Relaxed structures: I4/mcm CuAl2(110) on P212121 BaGeO3(001)

4 cells of CuAl2(110) on 3 of BaGeO3(001), with [001] along [100]; the film is strained by +0.9% and −4.1% in the plane and +1.2% along its normal. The learned potential PET-MAD placed the film on the substrate, for up to three pairs of terminations. DFT then relaxed up to 6 Å on each side of the interface, with the rest of the substrate held and the rest of the film rigid, and the same atoms of each slab alone.

The interface (48 Al, 18 Ba, 24 Cu, 18 Ge and 54 O atoms), relaxed in r2SCAN+rVV10:
162
Lattice="4.5937 0 0 0 17.1001 0 0 0 44.8" pbc="T T F"
O 1.079 5.239 7.108
O 1.079 10.939 7.108
O 1.079 16.639 7.108
Ba 3.303 1.008 7.511
Ba 3.303 6.708 7.511
Ba 3.303 12.408 7.511
O 1.075 2.298 8.039
O 1.075 7.998 8.039
O 1.075 13.698 8.039
Ge 0.784 3.985 8.223
Ge 0.784 9.685 8.223
Ge 0.784 15.385 8.223
O 3.581 4.011 8.562
O 3.581 9.711 8.562
O 3.581 15.411 8.562
O 1.282 4.425 9.923
O 1.282 10.125 9.923
O 1.282 15.825 9.923
Ge 3.059 4.561 10.191
Ge 3.059 10.261 10.191
Ge 3.059 15.961 10.191
O 3.354 0.567 10.275
O 3.354 6.267 10.275
O 3.354 11.967 10.275
Ba 0.997 1.796 10.996
Ba 0.997 7.497 10.996
Ba 0.997 13.197 10.996
O 3.405 3.496 11.495
O 3.405 9.196 11.495
O 3.405 14.896 11.495
O 1.17 0.644 13.369
O 1.17 6.344 13.369
O 1.17 12.044 13.369
Ba 3.554 4.665 13.846
Ba 3.554 10.365 13.846
Ba 3.554 16.065 13.846
O 1.196 3.449 14.5
O 1.196 9.149 14.5
O 1.196 14.849 14.5
Ge 1.488 1.754 14.649
Ge 1.488 7.454 14.649
Ge 1.488 13.154 14.649
O 3.272 1.648 14.966
O 3.272 7.348 14.966
O 3.272 13.048 14.966
O 0.975 1.202 16.291
O 0.975 6.902 16.291
O 0.975 12.602 16.291
Ge 3.785 1.097 16.608
Ge 3.785 6.797 16.608
Ge 3.785 12.497 16.608
O 3.493 5.101 16.757
O 3.493 10.802 16.757
O 3.493 16.502 16.757
Ba 1.257 3.885 17.412
Ba 1.257 9.585 17.412
Ba 1.257 15.285 17.412
O 3.467 2.206 17.888
O 3.467 7.906 17.888
O 3.467 13.606 17.888
O 1.127 10.714 19.794
O 0.978 5.07 19.892
O 1.246 16.109 19.895
Ba 3.354 0.87 20.155
Ba 3.337 12.417 20.166
Ba 3.261 6.715 20.311
O 1.118 2.148 20.372
Ge 0.734 3.718 20.945
O 0.967 8.062 21.033
Ge 0.758 9.771 21.197
O 1.175 13.374 21.176
Ge 0.939 15.082 21.236
O 3.582 3.533 21.378
O 3.651 10.245 21.59
O 3.76 15.14 21.57
O 1.264 4.021 22.647
O 3.375 0.564 22.839
O 1.322 10.335 22.812
Ge 3.035 4.206 22.949
O 3.37 5.875 22.901
O 1.5 15.636 22.863
Ge 3.243 15.971 23.08
Ge 3.033 10.052 23.286
Ba 1.039 7.107 23.71
Ba 0.953 1.516 23.846
O 3.355 8.468 23.751
Ba 0.837 12.948 23.962
O 3.275 3.126 24.298
O 3.227 11.488 24.312
O 3.938 15.217 24.47
Al 2.956 3.087 26.126
Al 0.104 15.711 26.119
Al 2.921 11.445 26.202
Cu 1.553 0.771 26.913
Al 0.497 7.25 26.86
Cu 3.845 0.832 26.982
Cu 1.691 5.083 27.04
Cu 1.546 13.669 27.005
Cu 3.98 5.104 27.123
Cu 1.683 9.405 27.057
Cu 3.969 9.392 27.138
Cu 3.835 13.589 27.139
Al 0.556 2.932 27.671
Al 0.541 11.515 27.732
Al 2.612 15.786 27.774
Al 2.804 7.242 27.967
Al 0.41 0.068 29.122
Al 2.716 1.594 29.118
Al 2.801 4.318 29.187
Al 0.512 5.889 29.237
Al 0.506 8.589 29.245
Al 2.792 10.145 29.21
Al 2.693 12.848 29.202
Al 0.408 14.434 29.178
Al 0.456 2.949 30.44
Al 0.453 11.519 30.487
Al 2.745 15.791 30.497
Al 2.767 7.233 30.578
Cu 1.586 0.823 31.279
Cu 3.883 0.831 31.294
Cu 1.624 5.068 31.32
Cu 3.925 5.081 31.33
Cu 1.622 9.391 31.336
Cu 3.921 9.384 31.34
Cu 3.878 13.647 31.317
Cu 1.582 13.658 31.312
Al 2.754 2.959 32.116
Al 0.457 7.234 32.116
Al 2.754 11.509 32.116
Al 0.457 15.784 32.116
Al 2.752 0.021 33.437
Al 0.455 1.632 33.434
Al 0.455 4.296 33.437
Al 2.752 5.907 33.434
Al 2.752 8.571 33.437
Al 0.455 10.182 33.434
Al 0.455 12.846 33.437
Al 2.752 14.457 33.434
Al 2.749 2.962 34.841
Al 0.453 7.237 34.841
Al 2.749 11.512 34.841
Al 0.453 15.787 34.841
Cu 1.602 0.824 35.544
Cu 3.899 0.823 35.544
Cu 1.602 5.098 35.544
Cu 3.899 5.099 35.544
Cu 1.602 9.374 35.544
Cu 3.899 9.373 35.544
Cu 1.602 13.648 35.544
Cu 3.899 13.649 35.544
Al 0.453 2.96 36.536
Al 2.749 7.235 36.536
Al 0.453 11.51 36.536
Al 2.749 15.785 36.536
Al 0.452 0.06 37.713
Al 2.747 1.584 37.712
Al 2.749 4.335 37.713
Al 0.45 5.859 37.712
Al 0.452 8.61 37.713
Al 2.747 10.134 37.712
Al 2.749 12.885 37.713
Al 0.45 14.409 37.712

The strained slab of I4/mcm CuAl2(110) alone (48 Al and 24 Cu atoms), relaxed in r2SCAN+rVV10:
72
Lattice="4.5937 0 0 0 17.1001 0 0 0 25.6" pbc="T T F"
Al 2.747 2.972 7.148
Al 0.45 7.247 7.148
Al 2.747 11.522 7.148
Al 0.45 15.797 7.148
Cu 1.599 0.834 7.74
Cu 3.896 0.834 7.741
Cu 1.599 5.109 7.741
Cu 3.896 5.109 7.74
Cu 1.599 9.384 7.74
Cu 3.896 9.384 7.741
Cu 1.599 13.659 7.741
Cu 3.896 13.659 7.74
Al 0.45 2.972 8.495
Al 2.747 7.247 8.495
Al 0.45 11.522 8.495
Al 2.747 15.797 8.495
Al 0.45 0.043 9.854
Al 2.747 1.626 9.855
Al 2.747 4.318 9.854
Al 0.45 5.901 9.855
Al 0.45 8.593 9.854
Al 2.747 10.176 9.855
Al 2.747 12.868 9.854
Al 0.45 14.451 9.855
Al 0.45 2.971 11.177
Al 2.746 7.246 11.177
Al 0.45 11.521 11.177
Al 2.746 15.796 11.177
Cu 1.598 0.834 11.982
Cu 3.895 0.833 11.982
Cu 1.598 5.109 11.982
Cu 3.895 5.109 11.982
Cu 1.598 9.384 11.982
Cu 3.895 9.383 11.982
Cu 1.598 13.658 11.982
Cu 3.895 13.659 11.982
Al 2.747 2.971 12.783
Al 0.45 7.246 12.783
Al 2.747 11.521 12.783
Al 0.45 15.796 12.783
Al 2.745 0.032 14.104
Al 0.448 1.643 14.102
Al 0.448 4.308 14.104
Al 2.744 5.918 14.102
Al 2.745 8.582 14.104
Al 0.448 10.193 14.102
Al 0.448 12.857 14.104
Al 2.744 14.468 14.102
Al 2.742 2.973 15.508
Al 0.445 7.248 15.508
Al 2.742 11.523 15.508
Al 0.445 15.798 15.508
Cu 1.595 0.835 16.211
Cu 3.891 0.835 16.211
Cu 1.595 5.109 16.211
Cu 3.892 5.11 16.211
Cu 1.595 9.385 16.211
Cu 3.891 9.385 16.211
Cu 1.595 13.66 16.211
Cu 3.892 13.66 16.211
Al 0.445 2.971 17.203
Al 2.742 7.246 17.203
Al 0.445 11.521 17.203
Al 2.742 15.796 17.203
Al 0.445 0.071 18.38
Al 2.74 1.595 18.379
Al 2.741 4.346 18.38
Al 0.443 5.87 18.379
Al 0.445 8.621 18.38
Al 2.74 10.145 18.379
Al 2.741 12.896 18.38
Al 0.443 14.42 18.379

The interface (48 Al, 18 Ba, 24 Cu, 18 Ge and 54 O atoms), relaxed in r2SCAN+rVV10:
162
Lattice="4.5937 0 0 0 17.1001 0 0 0 44.8" pbc="T T F"
O 1.079 5.239 7.006
O 1.079 10.939 7.006
O 1.079 16.639 7.006
Ba 3.303 1.008 7.41
Ba 3.303 6.708 7.41
Ba 3.303 12.408 7.41
O 1.075 2.298 7.938
O 1.075 7.998 7.938
O 1.075 13.698 7.938
Ge 0.784 3.985 8.121
Ge 0.784 9.685 8.121
Ge 0.784 15.385 8.121
O 3.581 4.011 8.46
O 3.581 9.711 8.46
O 3.581 15.411 8.46
O 1.282 4.425 9.821
O 1.282 10.125 9.821
O 1.282 15.825 9.821
Ge 3.059 4.561 10.089
Ge 3.059 10.261 10.089
Ge 3.059 15.961 10.089
O 3.354 0.567 10.174
O 3.354 6.267 10.174
O 3.354 11.967 10.174
Ba 0.997 1.796 10.894
Ba 0.997 7.497 10.894
Ba 0.997 13.197 10.894
O 3.405 3.496 11.394
O 3.405 9.196 11.394
O 3.405 14.896 11.394
O 1.17 0.644 13.268
O 1.17 6.344 13.268
O 1.17 12.044 13.268
Ba 3.554 4.665 13.744
Ba 3.554 10.365 13.744
Ba 3.554 16.065 13.744
O 1.196 3.449 14.399
O 1.196 9.149 14.399
O 1.196 14.849 14.399
Ge 1.488 1.754 14.547
Ge 1.488 7.454 14.547
Ge 1.488 13.154 14.547
O 3.272 1.648 14.865
O 3.272 7.348 14.865
O 3.272 13.048 14.865
O 0.975 1.202 16.189
O 0.975 6.902 16.189
O 0.975 12.602 16.189
Ge 3.785 1.097 16.507
Ge 3.785 6.797 16.507
Ge 3.785 12.497 16.507
O 3.493 5.101 16.656
O 3.493 10.802 16.656
O 3.493 16.502 16.656
Ba 1.257 3.885 17.31
Ba 1.257 9.585 17.31
Ba 1.257 15.285 17.31
O 3.467 2.206 17.787
O 3.467 7.906 17.787
O 3.467 13.606 17.787
O 1.087 16.498 19.575
O 1.059 10.672 19.741
O 1.07 4.927 19.755
Ba 3.288 1.008 20.133
Ba 3.316 6.626 20.121
Ba 3.303 12.42 20.132
O 1.057 13.683 20.673
O 1.087 7.834 20.754
Ge 0.748 15.376 20.835
O 1.062 2.155 20.922
Ge 0.767 9.516 20.978
Ge 0.761 3.837 21.052
O 3.561 15.495 21.09
O 3.576 3.924 21.393
O 3.595 9.485 21.37
O 1.269 15.92 22.466
O 1.296 9.994 22.639
O 1.275 4.395 22.696
Ge 3.068 15.935 22.792
O 3.356 0.534 22.948
Ge 3.062 10.222 22.923
O 3.367 11.898 22.863
Ge 3.046 4.525 22.998
O 3.34 6.22 23.013
Ba 0.987 7.336 23.597
Ba 1.006 13.233 23.57
Ba 1.004 1.565 23.734
O 3.377 14.644 23.84
O 3.392 3.408 24.29
O 3.404 9.18 24.284
Al 3.366 3.58 26.135
Al 3.388 9.326 26.114
Al 3.358 0.818 26.719
Al 1.08 5.075 26.691
Al 3.369 12.036 26.749
Al 1.065 16.344 26.691
Al 1.083 7.848 26.858
Al 1.072 13.639 26.888
Al 1.069 2.206 27.794
Al 1.073 10.653 27.822
Al 3.374 6.446 27.885
Al 3.367 14.983 27.972
Cu 4.515 0.046 28.848
Cu 2.225 4.282 28.799
Cu 4.515 4.281 28.792
Cu 2.214 0.043 28.851
Cu 2.23 8.584 28.895
Cu 4.516 8.582 28.895
Cu 2.223 12.806 28.911
Cu 4.515 12.808 28.912
Al 1.075 6.413 29.535
Al 3.367 2.178 29.55
Al 3.372 10.686 29.578
Al 1.069 14.988 29.571
Al 1.074 3.5 30.939
Al 3.371 5.079 30.927
Al 1.071 0.837 30.965
Al 3.372 7.734 30.971
Al 1.075 9.361 30.988
Al 1.073 12.02 30.995
Al 3.369 13.656 30.981
Al 3.368 16.327 30.953
Al 3.371 2.151 32.287
Al 1.074 6.426 32.287
Al 3.371 10.701 32.287
Al 1.074 14.976 32.287
Cu 2.222 0.013 33.086
Cu 4.519 0.014 33.087
Cu 2.222 4.289 33.087
Cu 4.519 4.288 33.086
Cu 2.222 8.563 33.086
Cu 4.519 8.564 33.087
Cu 2.222 12.839 33.087
Cu 4.519 12.839 33.086
Al 1.074 2.151 33.862
Al 3.371 6.426 33.862
Al 1.074 10.701 33.862
Al 3.371 14.976 33.862
Al 3.372 0.809 35.203
Al 3.371 3.502 35.204
Al 1.075 5.084 35.203
Al 1.074 7.777 35.204
Al 3.372 9.359 35.203
Al 3.371 12.052 35.204
Al 1.075 13.634 35.203
Al 1.074 16.327 35.204
Al 1.074 2.152 36.565
Al 3.37 6.427 36.565
Al 1.074 10.702 36.565
Al 3.37 14.977 36.565
Cu 2.224 0.013 37.321
Cu 4.52 0.015 37.322
Cu 2.223 4.29 37.322
Cu 4.521 4.288 37.321
Cu 2.224 8.563 37.321
Cu 4.52 8.565 37.322
Cu 2.223 12.84 37.322
Cu 4.521 12.838 37.321
Al 3.37 2.154 37.848
Al 1.073 6.429 37.848
Al 3.37 10.704 37.848
Al 1.073 14.979 37.848

The strained slab of I4/mcm CuAl2(110) alone (48 Al and 24 Cu atoms), relaxed in r2SCAN+rVV10:
72
Lattice="4.5937 0 0 0 17.1001 0 0 0 25.6" pbc="T T F"
Al 3.364 0.756 7.214
Al 3.365 3.499 7.214
Al 1.067 5.029 7.213
Al 1.068 7.776 7.213
Al 3.364 9.305 7.214
Al 3.365 12.051 7.213
Al 1.067 13.58 7.214
Al 1.068 16.326 7.213
Al 1.068 2.128 8.431
Al 3.365 6.403 8.432
Al 1.068 10.678 8.431
Al 3.365 14.953 8.432
Cu 2.217 4.266 9.392
Cu 4.513 4.265 9.393
Cu 2.216 8.54 9.393
Cu 4.513 8.541 9.392
Cu 2.217 12.816 9.392
Cu 4.513 12.815 9.393
Cu 2.216 17.091 9.393
Cu 4.513 17.091 9.393
Al 3.365 2.128 10.084
Al 1.068 6.403 10.084
Al 3.365 10.678 10.084
Al 1.068 14.953 10.084
Al 1.07 0.797 11.496
Al 1.07 3.458 11.495
Al 3.367 5.072 11.495
Al 3.367 7.734 11.495
Al 1.07 9.347 11.496
Al 1.07 12.008 11.495
Al 3.367 13.622 11.496
Al 3.367 16.284 11.495
Al 3.369 2.127 12.817
Al 1.072 6.402 12.817
Al 3.369 10.677 12.817
Al 1.072 14.952 12.817
Cu 2.22 4.264 13.617
Cu 4.517 4.264 13.616
Cu 2.22 8.539 13.616
Cu 4.517 8.54 13.617
Cu 2.22 12.814 13.617
Cu 4.517 12.814 13.616
Cu 2.22 17.089 13.616
Cu 4.517 17.09 13.617
Al 1.072 2.127 14.393
Al 3.369 6.402 14.393
Al 1.072 10.677 14.393
Al 3.369 14.952 14.393
Al 3.37 0.785 15.733
Al 3.369 3.477 15.734
Al 1.073 5.06 15.733
Al 1.073 7.752 15.734
Al 3.37 9.335 15.733
Al 3.369 12.027 15.734
Al 1.073 13.61 15.733
Al 1.073 16.302 15.734
Al 1.072 2.128 17.095
Al 3.369 6.403 17.095
Al 1.072 10.678 17.095
Al 3.369 14.953 17.095
Cu 2.221 4.266 17.853
Cu 4.519 4.264 17.852
Cu 2.222 8.539 17.852
Cu 4.518 8.541 17.853
Cu 2.221 12.816 17.853
Cu 4.519 12.814 17.852
Cu 2.222 17.089 17.852
Cu 4.518 17.091 17.853
Al 3.368 2.13 18.379
Al 1.071 6.405 18.379
Al 3.368 10.68 18.379
Al 1.071 14.955 18.379
